Relaxed structures from a DFT study of Si on N's site in GaAl7N8 (Cm)

They can include metastable forms and reference structures, such as a clean host or a free molecule. Learned potentials proposed many of the starting structures, and made any amorphous part.

A periodic cell (Al56Ga8N63Si, charge -1), relaxed in r2SCAN:
128
Lattice="-10.0192 -6.2314 0.0014 10.0192 -6.2314 -0.0014 -0.0004 -6.2314 10.7936" pbc="T T T"
Ga -5.01 -9.341 0
N -1.908 -9.345 0.005
Al -0.007 -9.345 0.002
N 3.06 -9.344 0.001
Al -5.001 -6.231 0.002
N -1.945 -6.231 0.007
Ga 0.01 -6.231 0
Ga -5.01 -3.121 0.001
N -1.908 -3.118 0.006
Al -0.007 -3.116 0.002
N 3.06 -3.119 0.001
Al -2.518 -10.899 0.902
N 0.602 -10.87 0.906
Al 2.497 -10.889 0.856
Al -7.523 -7.805 0.857
N -4.384 -7.756 0.917
Al -2.496 -7.79 0.912
N 0.626 -7.825 0.916
Al 2.521 -7.786 0.906
N 5.613 -7.756 0.922
Al 7.501 -7.795 0.901
N -4.384 -4.706 0.917
Al -2.496 -4.672 0.912
Al 2.521 -4.677 0.906
N 5.613 -4.706 0.921
N 0.626 -4.637 0.917
N 0.602 -1.591 0.906
N 3.121 -10.87 2.592
N -6.899 -7.825 2.594
Al -5.003 -10.905 2.71
N -1.926 -10.884 2.69
Al -0.036 -10.882 2.676
Al -5.004 -7.769 2.702
N -1.853 -7.805 2.691
Al 0.037 -7.8 2.699
N 3.117 -7.787 2.701
Al 5.016 -7.789 2.709
N 8.093 -7.811 2.689
Al -5.003 -4.695 2.702
N -1.853 -4.658 2.691
Al 0.037 -4.663 2.699
N 3.117 -4.676 2.7
Al -0.036 -1.581 2.676
Al 2.388 -12.463 3.304
N 0.493 -12.463 3.501
N -4.262 -6.232 3.488
Al -2.456 -12.463 3.606
N 0.644 -9.359 3.556
Al 2.544 -9.372 3.608
N 5.596 -9.359 3.601
Al 7.5 -9.362 3.589
Al -7.475 -9.323 3.609
N -4.423 -9.336 3.602
Al -2.519 -9.332 3.59
Al -2.413 -6.232 3.57
N 0.61 -6.231 3.595
Al 2.518 -6.231 3.593
N 5.655 -6.231 3.563
N 0.644 -3.104 3.556
Ga -4.991 -12.462 5.4
N -1.844 -12.463 5.399
Al 0.138 -12.463 5.396
Si 3.075 -12.464 5.377
N -6.895 -9.455 5.415
Al 5.03 -9.354 5.417
Al -4.99 -9.339 5.418
N -1.944 -9.346 5.378
Ga -0.012 -9.32 5.38
N 8.075 -9.349 5.376
N 3.124 -9.239 5.414
Ga -4.766 -6.231 5.391
N -1.868 -6.232 5.397
Al 0.027 -6.231 5.398
N 3.073 -6.231 5.39
Ga -0.012 -3.142 5.38
Al -2.461 -14.011 6.299
Al -7.503 -10.952 6.313
N -4.362 -10.881 6.322
Al -2.461 -10.915 6.299
Al 7.582 -10.893 6.317
Al -2.438 -7.802 6.319
N 5.658 -7.812 6.32
N 0.623 -7.744 6.329
Al 2.517 -7.742 6.312
N 0.623 -4.718 6.329
Al 2.416 -14.262 6.442
N 0.532 -14.062 6.368
N 0.532 -10.863 6.368
N 5.736 -10.819 6.36
Al 2.416 -10.664 6.442
N -4.283 -7.875 6.361
Al -4.989 -14.023 8.094
N -1.917 -14.017 8.12
Al -0.03 -14.029 8.131
Al -10.001 -10.909 8.11
N -6.898 -10.912 8.106
Al -4.989 -10.902 8.094
N -1.917 -10.909 8.12
Al -0.029 -10.897 8.13
Al 5.014 -10.897 8.086
N 8.152 -10.91 8.117
Al -5.005 -7.797 8.087
N -1.868 -7.784 8.119
Al 0.019 -7.784 8.109
N 3.122 -7.782 8.105
N 3.118 -14.09 8.187
N 3.117 -10.836 8.186
Al -2.493 -15.584 8.999
N 0.592 -15.586 9.011
Al 2.495 -15.611 9.03
Al -7.488 -12.463 8.994
N -4.418 -12.462 8.997
Al -2.521 -12.463 9.006
N 0.623 -12.463 8.954
Al 2.527 -12.462 8.969
N 5.598 -12.463 8.987
Al 7.504 -12.463 8.986
N -4.38 -9.349 8.965
Al -2.493 -9.341 8.999
N 0.592 -9.339 9.01
Al 2.494 -9.314 9.029
N 5.64 -9.344 8.963
N 0.64 -6.231 8.963
N -6.913 -12.463 10.784
N 3.103 -12.463 10.791
Al 5.004 -12.462 10.787
N 8.048 -12.463 10.791
Ga 10.001 -12.462 10.786

A periodic cell (Al56Ga8N63Si, charge +1, atomic moments summing to 1.1 μB), relaxed in r2SCAN:
128
Lattice="-10.0192 -6.2314 0.0014 10.0192 -6.2314 -0.0014 -0.0004 -6.2314 10.7936" pbc="T T T"
N -1.897 -9.351 0.001
Al 0.003 -9.351 0.006
N 3.071 -9.339 0.008
Ga 0.007 -6.231 0.01
N 3.114 -6.232 0.012
Al 5.017 -6.231 0.001
N 8.061 -6.232 -0.001
N -1.898 -3.112 0.002
Al 0.002 -3.111 0.007
N 3.072 -3.124 0.008
Al -2.503 -10.902 0.904
N 0.62 -10.877 0.921
Al 2.511 -10.887 0.855
Al -7.508 -7.808 0.855
N -4.376 -7.762 0.899
Al -2.486 -7.795 0.898
N 0.632 -7.827 0.915
Al 2.523 -7.784 0.912
N 5.627 -7.755 0.924
Al 7.517 -7.792 0.903
N -4.376 -4.7 0.898
Al -2.486 -4.668 0.898
Al 2.523 -4.679 0.912
N 5.627 -4.707 0.923
N 0.632 -4.635 0.915
N 0.62 -1.585 0.921
N 3.14 -10.872 2.622
N -6.879 -7.826 2.621
Al -5.003 -10.907 2.702
N -1.904 -10.899 2.7
Al -0.017 -10.886 2.689
Al -4.972 -7.788 2.672
N -1.851 -7.817 2.682
Al 0.037 -7.804 2.691
N 3.116 -7.788 2.709
Al 5.016 -7.788 2.702
N 8.115 -7.796 2.699
Al -4.972 -4.675 2.672
Al 0.037 -4.66 2.691
N 3.117 -4.677 2.709
N -1.851 -4.647 2.682
Al -0.017 -1.578 2.689
Al 2.431 -12.465 3.237
N -4.244 -6.232 3.44
Al -2.38 -6.232 3.534
Al -2.482 -12.463 3.599
N 0.577 -12.463 3.568
N 0.643 -9.359 3.562
Al 2.533 -9.355 3.598
N 5.599 -9.356 3.597
Al 7.506 -9.353 3.584
Al -7.486 -9.341 3.598
N -4.42 -9.339 3.599
Al -2.513 -9.342 3.585
N 0.596 -6.232 3.593
Al 2.505 -6.232 3.591
N 5.642 -6.231 3.559
N 0.643 -3.104 3.562
Ga -4.595 -6.233 5.31
Ga -5.001 -12.463 5.392
N -1.882 -12.463 5.398
Al 0.035 -12.462 5.411
Si 3.173 -12.459 5.406
N -6.911 -9.383 5.418
N -1.958 -9.351 5.383
Al -4.992 -9.345 5.403
Ga -0.025 -9.323 5.376
N 3.107 -9.312 5.418
Al 5.026 -9.35 5.402
N 8.062 -9.344 5.382
N -1.902 -6.232 5.39
Al 0.016 -6.231 5.393
N 3.063 -6.232 5.388
Ga -0.025 -3.139 5.375
Al -2.493 -14.013 6.304
Al -7.51 -10.944 6.307
N -4.388 -10.875 6.316
Al -2.492 -10.912 6.304
Al 7.576 -10.887 6.32
N 5.688 -10.847 6.336
N -4.33 -7.848 6.338
Al -2.443 -7.808 6.323
N 0.614 -7.752 6.322
Al 2.508 -7.751 6.306
N 5.631 -7.82 6.315
N 0.614 -4.71 6.321
N 0.536 -14.031 6.355
N 0.533 -10.893 6.357
Al 2.361 -14.291 6.515
Al 2.359 -10.636 6.517
Al -4.998 -14.025 8.096
N -1.922 -14.017 8.111
Al -0.043 -14.021 8.141
Al -10.005 -10.909 8.109
N -6.905 -10.902 8.097
Al -4.997 -10.901 8.096
N -1.923 -10.909 8.112
Al -0.044 -10.903 8.142
Al 5.019 -10.904 8.1
N 8.141 -10.911 8.109
Al -4.999 -7.79 8.102
N -1.878 -7.784 8.111
Al 0.014 -7.784 8.109
N 3.114 -7.792 8.097
N 3.117 -14.067 8.185
N 3.116 -10.857 8.187
Al -2.491 -15.585 9
N 0.596 -15.581 9.003
Al 2.497 -15.613 9.042
Al -7.488 -12.462 8.992
N -4.423 -12.463 8.987
Al -2.527 -12.463 9.001
N 0.62 -12.462 8.958
Al 2.515 -12.462 9.013
N 5.602 -12.463 8.989
Al 7.51 -12.463 8.992
N 5.64 -9.351 8.95
N -4.379 -9.344 8.953
Al -2.491 -9.341 9
N 0.596 -9.343 9.004
Al 2.497 -9.312 9.043
N 0.639 -6.231 8.961
N -6.906 -12.463 10.79
Al -4.992 -12.463 10.786
N -1.944 -12.463 10.793
Ga 10.011 -12.462 10.787
Ga 5.021 -9.352 10.785
Ga -4.998 -9.342 10.787

A periodic cell (Al56Ga8N63Si, charge +3), relaxed in r2SCAN:
128
Lattice="-10.0192 -6.2314 0.0014 10.0192 -6.2314 -0.0014 -0.0004 -6.2314 10.7936" pbc="T T T"
Ga -0.007 -12.452 0
Al 0 -9.341 0.003
N 3.069 -9.328 0.01
Ga 5.026 -9.337 0.004
N -6.897 -6.22 0.03
Al -4.98 -6.219 0.004
N -1.952 -6.223 0
Ga -0.004 -6.223 0.011
N 3.114 -6.225 0.004
Al 5.02 -6.231 0.002
N 8.07 -6.228 0.006
N -1.885 -3.106 0.009
Al 0.012 -3.115 0.004
N 3.071 -3.103 0.033
Al -2.52 -10.9 0.894
N 0.623 -10.867 0.932
Al 2.513 -10.87 0.873
Al -7.511 -7.774 0.861
N -4.383 -7.761 0.904
Al -2.475 -7.791 0.892
N 0.624 -7.818 0.916
Al 2.512 -7.772 0.91
Al 7.502 -7.79 0.897
N 5.618 -7.749 0.924
N -4.387 -4.693 0.915
Al -2.491 -4.659 0.903
Al 2.518 -4.686 0.897
N 5.614 -4.703 0.922
N 0.637 -4.634 0.921
N 0.64 -1.58 0.948
Al -4.982 -10.902 2.703
N -1.949 -10.89 2.69
N 3.123 -10.884 2.692
Al -0.093 -10.846 2.666
Al -4.841 -7.761 2.689
N -1.863 -7.804 2.687
Al 0.027 -7.788 2.69
N 3.111 -7.778 2.704
Al 5.014 -7.781 2.697
N 8.075 -7.798 2.697
Al 9.934 -7.81 2.677
Al -4.966 -4.668 2.687
Al 0.004 -4.673 2.679
N 3.124 -4.679 2.7
N -1.86 -4.637 2.684
N -6.871 -7.733 2.871
Al 2.197 -12.312 3.302
Al -7.596 -9.45 3.536
N -4.219 -6.185 3.466
Al -2.509 -12.46 3.595
N 0.428 -12.44 3.561
N 0.632 -9.355 3.553
Al 7.479 -9.353 3.58
N -4.392 -9.336 3.606
Al -2.482 -9.338 3.593
Al 2.52 -9.32 3.588
N 5.582 -9.347 3.592
Al -2.365 -6.212 3.56
N 0.6 -6.221 3.595
Al 2.501 -6.239 3.588
N 5.621 -6.226 3.562
N 0.594 -3.102 3.566
Si -6.561 -7.453 4.693
Ga -4.665 -6.335 5.347
N -1.937 -12.469 5.403
Al -0.056 -12.468 5.4
N -1.929 -9.372 5.395
N 3.108 -9.35 5.394
Al 5.028 -9.371 5.387
N 8.013 -9.36 5.389
Ga 9.929 -9.38 5.383
Al -4.838 -9.34 5.431
Ga 0.005 -9.344 5.377
N -6.88 -9.17 5.363
N -1.868 -6.234 5.403
Al 0.035 -6.229 5.4
N 3.059 -6.2 5.389
Ga 5.022 -6.245 5.392
Al -2.529 -14.023 6.311
N 0.623 -10.965 6.313
Al -7.506 -10.937 6.34
N -4.4 -10.892 6.33
Al -2.499 -10.92 6.317
N 5.607 -10.924 6.298
Al 7.526 -10.92 6.312
N 0.633 -7.763 6.322
Al 2.524 -7.76 6.311
N 5.6 -7.843 6.315
N 0.641 -4.678 6.318
N 0.443 -14.012 6.363
Al 2.43 -10.701 6.427
N -4.22 -7.886 6.418
Al -2.369 -7.812 6.351
Al 2.207 -14.204 6.589
Al 0.003 -17.135 8.11
Al -4.999 -14.028 8.101
N -1.964 -14.019 8.119
N 3.125 -14.019 8.133
N -6.897 -10.873 8.1
Al -4.987 -10.897 8.115
N -1.896 -10.91 8.102
Al -0.012 -10.913 8.123
N 3.118 -10.914 8.107
Al 5.028 -10.934 8.094
N 8.125 -10.911 8.094
Al -4.957 -7.799 8.122
N -1.831 -7.786 8.139
Al 0.047 -7.785 8.123
N 3.115 -7.79 8.104
Al -0.105 -14.018 8.171
N 5.616 -9.369 8.945
Al -2.512 -15.594 9
N 0.597 -15.569 8.994
Al 2.496 -15.589 9.043
Al -7.478 -12.455 9.004
N -4.433 -12.462 8.997
Al -2.534 -12.453 9.004
N 0.617 -12.473 8.959
Al 2.504 -12.458 9.026
N 5.615 -12.469 9.001
Al 7.526 -12.47 8.998
N -4.369 -9.352 8.976
N 0.623 -9.359 9.001
Al -2.469 -9.342 9.006
Al 2.514 -9.331 9.023
N 0.655 -6.217 8.968
N -1.901 -15.584 10.789
Ga 5.027 -9.355 10.785

A periodic cell (Al56Ga8N63Si, atomic moments summing to 0.5 μB), relaxed in r2SCAN:
128
Lattice="-10.0192 -6.2314 0.0014 10.0192 -6.2314 -0.0014 -0.0004 -6.2314 10.7936" pbc="T T T"
Ga -5.008 -9.343 0.005
N -1.906 -9.345 0.006
Al -0.006 -9.345 0.003
N 3.063 -9.341 0.008
Al -5.001 -6.231 0.002
N -1.947 -6.231 0.005
Ga 0.005 -6.231 0.012
N 3.106 -6.233 0.018
Al 5.008 -6.231 0.004
N 8.051 -6.231 0.003
Ga -5.007 -3.118 0.005
N -1.907 -3.118 0.006
Al -0.006 -3.117 0.003
N 3.063 -3.123 0.007
Al -2.518 -10.899 0.904
N 0.605 -10.872 0.908
Al 2.498 -10.89 0.856
Al -7.522 -7.807 0.853
N -4.384 -7.756 0.917
Al -2.496 -7.79 0.912
N 0.627 -7.826 0.92
Al 2.52 -7.788 0.919
N 5.614 -7.756 0.928
Al 7.502 -7.796 0.902
N -4.386 -4.706 0.917
Al -2.496 -4.673 0.912
Al 2.52 -4.676 0.917
N 5.614 -4.706 0.927
N 0.627 -4.636 0.919
N 0.604 -1.591 0.908
N 3.118 -10.879 2.607
N -6.9 -7.826 2.6
Al -5.005 -10.903 2.712
N -1.931 -10.885 2.695
Al -0.045 -10.881 2.673
Al -4.997 -7.769 2.697
N -1.855 -7.808 2.692
Al 0.034 -7.802 2.699
N 3.114 -7.793 2.716
Al 5.014 -7.792 2.712
N 8.088 -7.811 2.694
Al -4.997 -4.695 2.698
N -1.855 -4.655 2.692
Al 0.033 -4.663 2.698
N 3.114 -4.674 2.714
Al -0.047 -1.584 2.673
Al 2.36 -12.473 3.26
N 0.485 -12.464 3.511
N -4.255 -6.232 3.486
Al -2.473 -12.463 3.599
N 0.638 -9.363 3.559
Al 2.533 -9.374 3.602
N 5.59 -9.362 3.606
Al 7.496 -9.363 3.591
Al -7.486 -9.324 3.6
N -4.428 -9.333 3.607
Al -2.523 -9.332 3.592
Al -2.403 -6.232 3.566
N 0.606 -6.232 3.594
Al 2.511 -6.233 3.596
N 5.644 -6.232 3.563
N 0.638 -3.101 3.558
Si 3.123 -12.459 5.344
Ga -4.997 -12.462 5.398
N -1.872 -12.462 5.398
Al 0.072 -12.462 5.388
N -6.907 -9.376 5.424
N -1.948 -9.35 5.383
Al 5.034 -9.363 5.419
Al -4.986 -9.33 5.418
Ga -0.016 -9.328 5.379
N 3.113 -9.32 5.425
N 8.072 -9.343 5.382
Ga -4.701 -6.228 5.388
N -1.87 -6.231 5.402
Al 0.03 -6.231 5.397
N 3.066 -6.232 5.394
Ga -0.017 -3.134 5.377
Al -2.483 -14.012 6.302
Al -7.503 -10.934 6.308
N -4.382 -10.875 6.321
Al -2.482 -10.913 6.303
Al 7.587 -10.89 6.325
Al -2.434 -7.803 6.325
N 0.623 -7.754 6.324
Al 2.516 -7.762 6.307
N 5.637 -7.817 6.32
N 0.624 -4.707 6.323
N 0.534 -14.034 6.361
N 0.535 -10.89 6.362
N 5.733 -10.824 6.366
N -4.29 -7.866 6.364
Al 2.377 -14.248 6.505
Al 2.381 -10.682 6.512
Al -4.995 -14.024 8.1
N -1.923 -14.016 8.116
Al -0.042 -14.02 8.138
Al -9.999 -10.908 8.109
N -6.903 -10.901 8.1
Al -4.995 -10.899 8.099
N -1.923 -10.909 8.116
Al -0.042 -10.903 8.138
Al 5.023 -10.9 8.101
N 8.153 -10.909 8.121
Al -4.996 -7.792 8.101
N -1.868 -7.784 8.121
Al 0.019 -7.785 8.108
N 3.117 -7.792 8.1
N 3.119 -14.07 8.194
N 3.12 -10.852 8.202
Al -2.494 -15.583 9.003
N 0.594 -15.579 9.005
Al 2.496 -15.61 9.041
Al -7.487 -12.462 8.989
N -4.423 -12.462 8.996
Al -2.528 -12.463 9.007
N 0.62 -12.462 8.962
Al 2.52 -12.462 9.01
N 5.601 -12.463 8.996
Al 7.509 -12.462 8.993
N -4.382 -9.347 8.967
Al -2.494 -9.341 9.003
N 0.593 -9.344 9.005
Al 2.495 -9.314 9.042
N 5.639 -9.345 8.966
N 0.641 -6.231 8.96
N -6.914 -12.463 10.784
Ga 10.002 -12.462 10.784

A periodic cell (Al56Ga8N63Si, charge +2, atomic moments summing to 1.7 μB), relaxed in r2SCAN:
128
Lattice="-10.0192 -6.2314 0.0014 10.0192 -6.2314 -0.0014 -0.0004 -6.2314 10.7936" pbc="T T T"
Ga -4.999 -9.349 0.002
N -1.901 -9.348 0.005
Al -0.002 -9.347 0.003
N 3.068 -9.336 0.006
N -6.913 -6.231 0.002
N -1.953 -6.231 -0.001
Ga -0.003 -6.231 0.006
N 3.108 -6.231 0.003
Al 5.013 -6.231 0.001
N 8.059 -6.231 0.003
Ga -4.999 -3.113 0.002
N -1.902 -3.115 0.005
Al -0.002 -3.115 0.003
N 3.068 -3.127 0.005
Al -2.511 -10.902 0.902
N 0.616 -10.875 0.922
Al 2.505 -10.884 0.853
Al -7.515 -7.811 0.853
N -4.388 -7.757 0.916
Al -2.496 -7.794 0.9
N 0.621 -7.824 0.915
Al 2.512 -7.78 0.907
N 5.619 -7.755 0.923
Al 7.508 -7.793 0.901
N -4.388 -4.706 0.916
Al -2.496 -4.669 0.9
Al 2.512 -4.682 0.907
N 5.619 -4.707 0.922
N 0.621 -4.638 0.915
N 0.616 -1.587 0.922
N 3.121 -10.882 2.648
N -6.899 -7.813 2.649
N -1.92 -10.896 2.699
Al -0.042 -10.876 2.681
Al -4.99 -7.794 2.684
N -1.874 -7.81 2.689
Al 0.02 -7.796 2.688
N 3.107 -7.784 2.701
Al 5.008 -7.784 2.699
N 8.099 -7.799 2.698
Al -4.989 -4.669 2.685
N -1.875 -4.653 2.689
Al 0.019 -4.668 2.688
N 3.107 -4.679 2.701
Al 5.008 -4.678 2.698
Al -0.042 -1.588 2.68
Al 2.348 -12.463 3.199
N -4.306 -6.232 3.498
Al -2.403 -6.231 3.538
Al -2.495 -12.463 3.595
N 0.536 -12.463 3.562
Al -7.504 -9.356 3.59
N 0.627 -9.354 3.556
N 5.589 -9.353 3.6
Al 7.494 -9.35 3.585
N -4.43 -9.341 3.601
Al -2.525 -9.344 3.585
Al 2.516 -9.338 3.589
N 0.58 -6.231 3.598
Al 2.492 -6.231 3.586
N 5.631 -6.231 3.56
N 0.627 -3.109 3.556
N -1.894 -12.463 5.397
Al 0.006 -12.463 5.396
Si 3.218 -12.462 5.381
N -6.91 -9.407 5.402
Al -4.992 -9.363 5.401
N -1.957 -9.363 5.385
Ga -0.027 -9.328 5.368
N 3.11 -9.287 5.401
Al 5.027 -9.332 5.4
N 8.062 -9.332 5.383
Ga -4.477 -6.231 5.391
N -1.939 -6.231 5.401
Al -0.001 -6.231 5.394
N 3.055 -6.231 5.381
Ga 5.01 -6.231 5.39
Ga -0.027 -3.135 5.368
Al -2.503 -14.007 6.308
N 0.569 -14.011 6.337
Al -7.52 -10.959 6.306
N -4.394 -10.88 6.322
Al -2.503 -10.918 6.307
N 0.569 -10.914 6.337
Al 7.591 -10.862 6.337
N 5.692 -10.824 6.35
Al -2.429 -7.832 6.338
N 0.601 -7.755 6.321
N 5.625 -7.814 6.321
Al 2.498 -7.735 6.305
N 0.601 -4.707 6.321
N -4.328 -7.87 6.351
Al 2.372 -14.354 6.497
Al 2.371 -10.571 6.498
Al -5.003 -14.021 8.101
N -1.914 -14.017 8.105
Al -0.035 -14.015 8.135
Al -10.006 -10.907 8.116
N -6.913 -10.901 8.095
Al -5.003 -10.904 8.101
N -1.914 -10.909 8.105
Al -0.035 -10.91 8.134
Al 5.028 -10.898 8.115
N 8.141 -10.907 8.119
Al -4.991 -7.797 8.117
N -1.879 -7.787 8.12
Al 0.013 -7.787 8.114
N 3.106 -7.793 8.093
N 3.12 -14.054 8.151
N 3.119 -10.871 8.151
Al -2.49 -15.578 9.006
N 0.6 -15.575 8.998
Al 2.497 -15.611 9.039
Al -7.494 -12.463 8.996
N -4.424 -12.463 8.994
Al -2.526 -12.463 8.999
N 0.622 -12.463 8.957
Al 2.511 -12.462 9.009
N 5.602 -12.463 8.988
Al 7.512 -12.463 8.999
N -4.381 -9.351 8.961
N 0.599 -9.351 8.997
Al -2.49 -9.348 9.005
Al 2.497 -9.315 9.039
N 5.638 -9.343 8.959
N 0.634 -6.231 8.962
Al -4.998 -12.462 10.793
Ga 10.005 -12.462 10.789

A periodic cell (Al56Ga8N63Si, charge +5), relaxed in r2SCAN:
128
Lattice="-10.0192 -6.2314 0.0014 10.0192 -6.2314 -0.0014 -0.0004 -6.2314 10.7936" pbc="T T T"
N -1.876 -9.371 0.013
Al -4.957 -6.231 0.002
N -1.981 -6.231 0.003
N -1.876 -3.092 0.013
N -6.962 -6.231 0.112
Al 2.753 -10.728 0.815
Al -7.269 -7.967 0.816
Al -2.512 -10.906 0.911
N -4.44 -7.779 0.919
Al -2.499 -7.804 0.9
N 0.617 -7.83 0.926
Al 7.507 -7.788 0.909
Al 2.504 -7.738 0.902
N 5.637 -7.739 0.931
N -4.44 -4.683 0.919
Al -2.499 -4.659 0.9
Al 2.504 -4.725 0.902
N 5.637 -4.723 0.931
N 0.617 -4.632 0.926
N 0.728 -10.954 0.993
N 0.728 -1.508 0.994
Al 1.538 -12.462 1.775
N 3.063 -11.04 2.748
N -1.907 -10.906 2.712
Al -4.953 -7.793 2.708
N -1.913 -7.802 2.695
Al -0.009 -7.767 2.696
N 3.105 -7.803 2.69
Al 5.005 -7.779 2.697
N 8.113 -7.789 2.71
N -6.956 -7.655 2.75
Al -4.953 -4.671 2.708
N -1.913 -4.661 2.695
Al -0.009 -4.696 2.696
N 3.105 -4.661 2.69
Al 5.005 -4.684 2.696
Al -0.08 -10.773 2.76
Al -0.08 -1.69 2.76
N 0.768 -12.463 3.533
N -4.379 -6.232 3.546
Al -2.523 -12.463 3.606
Al -7.52 -9.382 3.617
Al 7.483 -9.356 3.601
N -4.441 -9.345 3.594
Al -2.536 -9.338 3.603
N 0.625 -9.312 3.582
Al 2.499 -9.314 3.616
N 5.578 -9.349 3.592
Al -2.443 -6.231 3.585
N 0.584 -6.231 3.597
Al 2.49 -6.232 3.592
N 5.621 -6.231 3.561
N 0.625 -3.151 3.582
Si 2.688 -12.464 3.848
N -1.868 -12.463 5.376
Al 0.004 -12.462 5.418
N -6.901 -9.359 5.388
Al -4.99 -9.371 5.397
N -1.965 -9.353 5.394
Ga -0.029 -9.318 5.408
N 3.119 -9.336 5.387
Al 5.029 -9.322 5.395
N 8.054 -9.341 5.392
Ga -4.773 -6.231 5.395
N -1.92 -6.231 5.399
Al 0.002 -6.231 5.397
N 3.055 -6.232 5.385
Ga 5.006 -6.231 5.395
Ga -0.029 -3.143 5.409
Al -2.5 -14.011 6.306
N 0.634 -13.98 6.299
Al -7.505 -10.936 6.311
N -4.39 -10.88 6.319
Al -2.501 -10.915 6.306
N 0.633 -10.944 6.298
N 5.613 -10.865 6.309
Al 7.543 -10.897 6.311
N -4.407 -7.829 6.31
Al -2.477 -7.797 6.312
N 0.623 -7.756 6.319
Al 2.514 -7.759 6.31
N 5.629 -7.813 6.317
N 0.623 -4.705 6.318
Al 2.457 -14.2 6.376
Al 2.457 -10.725 6.377
Al -4.99 -14.022 8.097
N -1.887 -14.014 8.093
Al -0.004 -14.011 8.116
N 3.126 -14.005 8.066
Al -10.015 -10.898 8.083
N -6.899 -10.9 8.113
Al -4.991 -10.903 8.097
N -1.887 -10.912 8.093
Al -0.004 -10.914 8.116
N 3.126 -10.92 8.067
Al 5.031 -10.907 8.098
N 8.132 -10.913 8.097
Al -4.988 -7.787 8.1
N -1.887 -7.781 8.098
Al 0.004 -7.795 8.081
N 3.121 -7.794 8.112
N 5.662 -9.351 8.936
N -4.358 -9.342 8.937
N 0.643 -6.231 8.932
Al -2.463 -15.581 8.986
N 0.61 -15.585 9.001
Al 2.506 -15.567 8.964
Al -7.493 -12.463 8.988
N -4.429 -12.462 9.006
Al -2.512 -12.463 8.986
N 0.632 -12.463 8.96
Al 2.518 -12.463 8.992
N 5.598 -12.462 8.986
Al 7.489 -12.463 8.966
Al 2.506 -9.358 8.965
Al -2.463 -9.344 8.985
N 0.61 -9.34 9.001
Ga -0.102 -6.231 10.646
N 3.116 -15.465 10.735
N 3.116 -9.461 10.735
Al 0.023 -15.57 10.792
Ga -0.021 -12.462 10.789
N 3.115 -12.463 10.779
Al 5.017 -12.462 10.789
N 8.05 -12.463 10.786
Al 0.023 -9.355 10.792
Ga 5.082 -9.406 10.755
Ga -4.937 -9.287 10.756

A periodic cell (Al56Ga8N63Si, charge +4, atomic moments summing to 0.5 μB), relaxed in r2SCAN:
128
Lattice="-10.0192 -6.2314 0.0014 10.0192 -6.2314 -0.0014 -0.0004 -6.2314 10.7936" pbc="T T T"
N -1.885 -9.363 0.019
Al -4.969 -6.231 0.014
N -1.988 -6.23 0.008
N 3.107 -6.234 0.003
Al 5.007 -6.231 0.003
N -1.888 -3.1 0.017
N -6.981 -6.231 0.108
Al 2.743 -10.727 0.826
Al -7.285 -7.97 0.815
Al -2.529 -10.901 0.909
N -4.451 -7.771 0.942
Al -2.511 -7.797 0.915
N 0.607 -7.829 0.931
Al 7.489 -7.793 0.908
Al 2.496 -7.743 0.913
N 5.622 -7.741 0.938
N -4.458 -4.69 0.945
Al -2.515 -4.664 0.916
Al 2.496 -4.723 0.911
N 5.623 -4.721 0.937
N 0.607 -4.632 0.931
N 0.704 -10.943 0.963
N 0.701 -1.518 0.961
Al 1.49 -12.462 1.729
N 3.025 -11.056 2.747
N -1.937 -10.895 2.707
Al -0.11 -10.774 2.736
Al -4.979 -7.775 2.739
N -1.928 -7.789 2.71
Al -0.021 -7.765 2.706
N 3.097 -7.813 2.701
Al 4.998 -7.787 2.708
N 8.081 -7.8 2.705
N -6.987 -7.671 2.72
Al -4.983 -4.695 2.746
N -1.93 -4.674 2.71
Al -0.023 -4.701 2.705
N 3.098 -4.661 2.699
Al 4.998 -4.678 2.707
Al -0.111 -1.692 2.735
N 0.658 -12.466 3.443
Al -2.53 -12.463 3.604
Al -7.529 -9.371 3.62
N 5.567 -9.356 3.602
Al 7.471 -9.365 3.61
N -4.45 -9.342 3.602
Al -2.547 -9.33 3.612
N 0.613 -9.323 3.573
Al 2.491 -9.334 3.627
N -4.424 -6.234 3.622
Al -2.496 -6.232 3.63
N 0.589 -6.232 3.598
Al 2.49 -6.235 3.601
N 5.612 -6.233 3.566
N 0.612 -3.144 3.57
Si 2.57 -12.502 3.832
Ga -5.017 -12.459 5.406
N -1.866 -12.46 5.372
Al 0.016 -12.464 5.393
Al -4.986 -9.352 5.411
N -1.952 -9.352 5.398
N 3.124 -9.36 5.395
Ga 10.008 -9.358 5.409
N -6.897 -9.33 5.391
Ga -0.009 -9.336 5.414
Al 5.037 -9.333 5.413
N 8.067 -9.337 5.395
N -1.893 -6.229 5.412
Al 0.011 -6.231 5.399
N 3.053 -6.23 5.396
Ga 5.006 -12.443 5.498
Al 2.525 -14.08 6.332
Al -2.495 -14.01 6.305
N 0.659 -13.966 6.292
N 0.676 -10.963 6.286
Al -7.499 -10.91 6.31
N -4.388 -10.878 6.325
Al -2.497 -10.911 6.304
Al 7.543 -10.903 6.312
N 5.655 -10.84 6.342
N -4.38 -7.833 6.332
Al -2.484 -7.784 6.31
N 0.632 -7.763 6.315
Al 2.521 -7.78 6.311
N 5.632 -7.806 6.324
N 0.632 -4.699 6.314
Al 2.547 -10.839 6.353
Al -4.989 -14.02 8.104
N -1.878 -14.009 8.093
Al 0.014 -14.005 8.101
N 3.127 -14.01 8.083
Al -10.012 -10.893 8.074
N -6.897 -10.897 8.116
Al -4.991 -10.9 8.102
N -1.875 -10.913 8.091
Al 0.018 -10.92 8.097
N 3.134 -10.908 8.102
Al 5.039 -10.896 8.11
N 8.139 -10.911 8.105
Al -4.986 -7.79 8.104
N -1.884 -7.78 8.103
Al 0.004 -7.799 8.072
N 3.124 -7.792 8.117
N 0.642 -6.231 8.917
Al -2.46 -15.575 8.987
N 0.607 -15.581 8.997
Al 2.503 -15.56 8.958
Al -7.495 -12.46 8.983
N -4.429 -12.459 9.016
Al -2.508 -12.461 8.988
N 0.638 -12.462 8.965
Al 2.53 -12.462 9.001
N 5.595 -12.461 8.999
Al 7.481 -12.461 8.962
Al 2.503 -9.36 8.962
N -4.356 -9.347 8.954
Al -2.462 -9.347 8.984
N 0.606 -9.342 8.995
N 5.667 -9.339 8.956
Ga -0.126 -6.23 10.619
N 3.107 -15.468 10.74
N 3.108 -9.462 10.739
Al 0.015 -15.565 10.785
Ga -0.026 -12.462 10.789
N 8.031 -12.463 10.786
Al 0.012 -9.361 10.783
Ga 5.073 -9.397 10.768
Ga -4.947 -9.294 10.768
